Relaxed point defects in LuBiO3 (R3c)

Each is one defect in a periodic cell, named by the atoms that it adds and removes. Nearby atoms may have rearranged, and its site needn't be the most stable one. Unless it was free, the lattice is the bulk crystal's, which may come from another functional.

Bi in place of one O atom (Bi13Lu12O35, charge -2, atomic moments summing to 0.8 μB), loosely relaxed in r2SCAN:
60
Lattice="5.9555 -6.8768 -4.9651 -2.9778 8.5961 -4.9651 5.9555 6.8768 4.9651" pbc="T T T"
Lu 2.98 1.753 -9.899
Bi 3.278 0.858 -6.557
Bi 1.871 3.26 -6.23
O 4.833 4.987 -6.213
O 5.524 1.474 -5.731
O 5.179 -1.372 -5.58
Lu 5.841 3.484 -4.986
Lu 3.043 -1.792 -4.857
O 6.515 -4.674 -4.235
Bi 8.666 5.246 -4.225
Bi 2.595 5.026 -4.012
Bi 5.796 0.037 -3.88
O 3.587 0.077 -3.704
O 3.587 10.363 -3.68
O 7.47 -1.775 -3.525
O -1.371 8.075 -3.471
O 1.417 8.332 -3.471
O 0.439 4.994 -3.392
O 6.565 4.98 -3.408
O 4.224 7.66 -3.371
O 3.969 -3.056 -3.279
O 6.905 2.174 -3.322
O 4.385 3.19 -3.311
O 7.682 7.817 -3.325
O 0.674 1.982 -3.12
Lu 6.166 -3.154 -2.637
Lu 2.851 1.773 -2.576
Lu 8.845 1.689 -2.49
Lu 5.971 6.82 -2.391
Lu 0.174 6.874 -2.348
Bi 9.073 -1.733 -1.847
Bi 3.065 8.565 -1.797
O 5.367 -1.305 -1.72
Bi 5.873 3.352 -1.697
Bi 2.978 -1.966 -1.607
O 2.046 6.716 -1.258
Bi 0.037 3.19 -1.205
O 2.274 3.33 -1.064
O 2.006 0.387 -1.017
O 10.502 1.346 -0.978
O 4.535 1.52 -0.979
O 4.947 5.463 -0.957
O 2.473 13.712 -1.043
O 7.839 0.461 -0.939
O 4.63 11.701 -0.925
O 8.392 3.195 -0.768
O 7.452 6.401 -0.762
O 1.845 10.97 -0.848
O 5.135 8.234 -0.657
Lu 5.906 -0.01 -0.105
Lu 3.005 5.153 -0.125
Lu 5.495 10.198 0.423
Bi 2.87 1.44 0.698
Bi 8.735 1.66 0.709
Bi 5.846 6.753 0.862
O 4.118 4.004 1.523
O 3.608 6.791 1.457
O 3.729 10.263 1.519
O 7.461 4.892 1.724
Lu 5.986 3.455 2.474

Bi in place of one Lu atom (Bi13Lu11O36, charge +2), loosely relaxed in r2SCAN:
60
Lattice="5.9555 -6.8768 -4.9651 -2.9778 8.5961 -4.9651 5.9555 6.8768 4.9651" pbc="T T T"
Bi 2.969 1.719 -9.857
O 4.015 0.509 -8.375
O 3.507 3.216 -8.374
Bi 2.984 1.705 -6.631
O 4.934 -1.248 -5.89
O 5.315 1.542 -5.868
O 1.979 3.824 -5.861
O 4.591 4.887 -5.888
O 2.363 6.656 -5.859
Lu 2.998 -1.719 -4.991
Lu 5.964 3.447 -4.991
Bi 5.944 0.017 -4.292
Bi 2.986 5.136 -4.295
O 3.968 -3.01 -3.358
O 7.307 -1.976 -3.384
O 3.576 -0.18 -3.376
O 7.001 2.147 -3.405
O 1.017 2.17 -3.388
O 4.338 3.167 -3.373
O 6.57 4.93 -3.353
O 0.595 4.973 -3.382
O 4.004 7.332 -3.376
O 7.366 8.305 -3.41
O 1.372 8.409 -3.36
O 3.597 10.17 -3.428
Lu 5.926 -3.438 -2.505
Lu 2.961 1.73 -2.501
Lu 8.922 1.685 -2.524
Lu 5.96 6.844 -2.504
Lu 0.038 6.909 -2.512
Bi 2.969 -1.732 -1.818
Bi 8.885 -1.722 -1.829
Bi 5.955 3.428 -1.82
Bi 0.025 3.474 -1.821
Bi 3.018 8.588 -1.806
O 1.825 0.429 -0.866
O 7.894 0.426 -0.913
O 4.506 1.429 -0.866
O 10.62 1.368 -0.883
O 8.416 3.204 -0.886
O 2.353 3.259 -0.902
O 4.962 5.573 -0.911
O 1.645 6.674 -0.923
O 7.619 6.659 -0.91
O 5.387 8.396 -0.933
O 1.955 10.851 -0.877
O 4.603 11.784 -0.905
O 2.434 13.666 -0.867
Lu 5.927 -0.022 -0.035
Lu 2.987 5.18 -0.049
Lu 5.96 10.298 -0.038
Bi 8.824 1.725 0.705
Bi 3.025 1.808 0.73
Bi 5.97 6.876 0.68
Bi 3.033 11.933 0.719
O 4.007 3.849 1.562
O 7.308 4.919 1.563
O 3.584 6.663 1.572
O 4.302 10.065 1.556
Lu 5.973 3.452 2.454

Bi in place of one Lu atom (Bi13Lu11O36, charge +1, atomic moments summing to 0.9 μB), relaxed in r2SCAN:
60
Lattice="5.9555 -6.8768 -4.9651 -2.9778 8.5961 -4.9651 5.9555 6.8768 4.9651" pbc="T T T"
O 3.988 0.453 -8.339
O 3.572 3.22 -8.34
Bi 2.981 1.714 -6.694
O 4.926 -1.267 -5.882
O 5.34 1.53 -5.868
O 1.961 3.859 -5.868
O 4.597 4.889 -5.89
O 2.389 6.676 -5.879
Lu 2.983 -1.712 -4.987
Lu 5.956 3.436 -4.99
Bi 5.947 0.005 -4.294
Bi 2.985 5.144 -4.299
O 3.993 -3.01 -3.389
O 7.301 -1.98 -3.403
O 3.594 -0.19 -3.378
O 1.025 2.158 -3.376
O 6.981 2.156 -3.387
O 4.33 3.187 -3.388
O 0.601 4.977 -3.396
O 6.557 4.955 -3.377
O 4.01 7.322 -3.387
O 1.365 8.367 -3.382
O 7.332 8.357 -3.371
O 3.572 10.145 -3.403
Lu 5.944 -3.446 -2.517
Lu 2.981 1.725 -2.507
Lu 8.918 1.705 -2.508
Lu 0.014 6.89 -2.514
Lu 5.96 6.865 -2.51
Bi 2.998 -1.737 -1.806
Bi 8.889 -1.729 -1.818
Bi 5.952 3.447 -1.808
Bi 0.022 3.474 -1.81
Bi 2.994 8.576 -1.806
O 2.021 0.408 -0.871
O 7.913 0.435 -0.897
O 4.589 1.473 -0.887
O 10.543 1.551 -0.873
O 2.377 3.247 -0.898
O 8.329 3.243 -0.886
O 4.941 5.596 -0.908
O 1.634 6.644 -0.924
O 7.591 6.641 -0.903
O 5.37 8.403 -0.915
O 1.963 10.757 -0.886
O 4.596 11.783 -0.894
O 2.317 13.511 -0.868
Lu 5.955 -0.011 -0.031
Lu 2.983 5.169 -0.035
Lu 5.958 10.307 -0.03
Bi 3.05 1.772 0.709
Bi 8.849 1.757 0.707
Bi 5.958 6.879 0.673
Bi 2.993 11.938 0.711
O 4.01 3.87 1.57
O 7.309 4.923 1.595
O 3.577 6.68 1.589
O 4.322 10.061 1.574
Lu 5.963 3.441 2.464
Bi 5.95 6.875 4.95

Bi in place of one O atom (Bi13Lu12O35, charge -4, atomic moments summing to 0.8 μB), loosely relaxed in r2SCAN:
60
Lattice="5.955 -6.8763 -4.9649 -2.9775 8.5953 -4.9649 5.955 6.8763 4.9649" pbc="T T T"
Bi 3.102 0.931 -6.648
O 5.064 4.977 -6.572
O 5.425 1.531 -5.941
O 5.019 -1.234 -5.697
Bi 2.376 3.493 -5.622
Lu 5.7 3.53 -5.103
Lu 3.028 -1.829 -4.905
Lu -2.864 8.568 -4.935
Bi 8.796 5.173 -4.287
Bi 5.986 0.183 -4.185
O 6.581 -4.978 -3.961
O -1.636 7.159 -3.693
O 7.436 -1.74 -3.576
O 7.154 2.256 -3.489
O 6.295 4.969 -3.494
Bi 2.724 5.577 -3.471
O 4.07 -3.1 -3.428
O 3.403 -0.217 -3.355
O 4.567 2.706 -3.351
O 4.14 7.61 -3.362
O 7.53 7.924 -3.388
O 3.573 10.225 -3.435
O 1.341 8.544 -3.273
O 0.677 1.923 -2.961
O 0.458 4.705 -3.011
Lu 6.154 -3.225 -2.735
Lu 2.87 1.715 -2.496
Lu 8.921 1.657 -2.454
Lu 0.126 6.82 -2.478
Lu 5.9 6.824 -2.444
Bi 9.064 -1.711 -1.902
Bi 5.957 3.327 -1.866
Bi 3.207 -1.734 -1.753
Bi 2.898 8.805 -1.739
O 5.408 -1.388 -1.63
Bi -0.057 3.294 -1.385
O 1.798 10.78 -0.954
O 2.426 13.566 -0.968
O 7.762 0.519 -0.901
O 10.46 1.206 -0.87
O 4.589 1.572 -0.858
O 2.307 3.276 -0.92
O 4.986 5.514 -0.885
O 7.479 6.351 -0.864
O 2.139 0.369 -0.832
O 8.417 3.135 -0.751
O 1.651 6.884 -0.791
O 4.424 11.505 -0.76
O 5.367 8.276 -0.683
Lu 2.976 5.252 -0.223
Lu 5.87 -0.025 -0.03
Lu 5.65 10.14 0.375
Bi 8.876 1.619 0.728
Bi 2.931 1.815 0.742
Bi 5.884 6.688 0.796
O 3.657 6.826 1.389
O 4.166 4.09 1.452
O 7.428 4.751 1.626
O 4.104 10.193 1.848
Lu 6.002 3.465 2.459
